Relaxed structures from a DFT study of gaseous AlH2(NEtMe2); name: (ethyldimethylamine)dihydridoaluminium

They can include metastable forms and fragments. An ion may have rearranged or come apart. Learned potentials proposed many of the starting structures.

The neutral form of AlH2(NEtMe2) (1 Al, 4 C, 13 H and 1 N atoms, doublet), relaxed in ωB97X-D3(BJ):
19
pbc="F F F"
Al -0.853 -1.345 1.422
H -0.062 -2.744 1.287
H -0.504 -0.431 2.706
C -1.534 1.476 -0.359
C -0.099 1.17 0.04
N 0.252 -0.275 0.024
C 0.062 -0.874 -1.311
C 1.666 -0.419 0.428
H -2.245 0.884 0.241
H -1.738 2.542 -0.179
H -1.727 1.275 -1.423
H 0.609 1.705 -0.621
H 0.082 1.515 1.069
H 0.655 -0.335 -2.07
H 0.382 -1.924 -1.274
H -0.999 -0.849 -1.587
H 1.932 -1.483 0.444
H 2.325 0.12 -0.276
H 1.795 -0.009 1.438

The cation of AlH2(NEtMe2) (1 Al, 4 C, 13 H and 1 N atoms, charge +1, singlet), relaxed in ωB97X-D3(BJ):
19
pbc="F F F"
Al -0.817 -1.024 1.263
H -1.743 -2.113 0.637
H -0.496 -0.497 2.699
C -1.592 1.188 -0.028
C -0.069 1.157 -0.089
N 0.431 -0.259 -0.025
C 0.325 -0.926 -1.353
C 1.842 -0.301 0.45
H -1.996 0.825 0.947
H -1.954 2.225 -0.072
H -2.074 0.633 -0.845
H 0.311 1.631 -1.007
H 0.355 1.694 0.771
H 0.99 -0.425 -2.073
H 0.62 -1.98 -1.256
H -0.709 -0.886 -1.718
H 2.186 -1.344 0.481
H 2.485 0.267 -0.239
H 1.907 0.135 1.456

The anion of AlH2(NEtMe2) (1 Al, 4 C, 13 H and 1 N atoms, charge -1, singlet), relaxed in ωB97X-D3(BJ):
19
pbc="F F F"
Al -0.54 -1.552 1.789
H 0.815 -0.766 2.477
H 0.336 -2.802 1.01
C -0.188 1.905 0.892
C -0.733 0.998 -0.203
N -0.1 -0.326 -0.255
C -0.737 -1.131 -1.293
C 1.34 -0.256 -0.482
H 0.841 2.24 0.685
H -0.823 2.802 0.975
H -0.193 1.374 1.856
H -1.803 0.819 -0.016
H -0.64 1.494 -1.197
H -0.61 -0.672 -2.298
H -0.296 -2.138 -1.284
H -1.809 -1.229 -1.067
H 1.735 -1.281 -0.517
H 1.579 0.273 -1.432
H 1.828 0.248 0.36
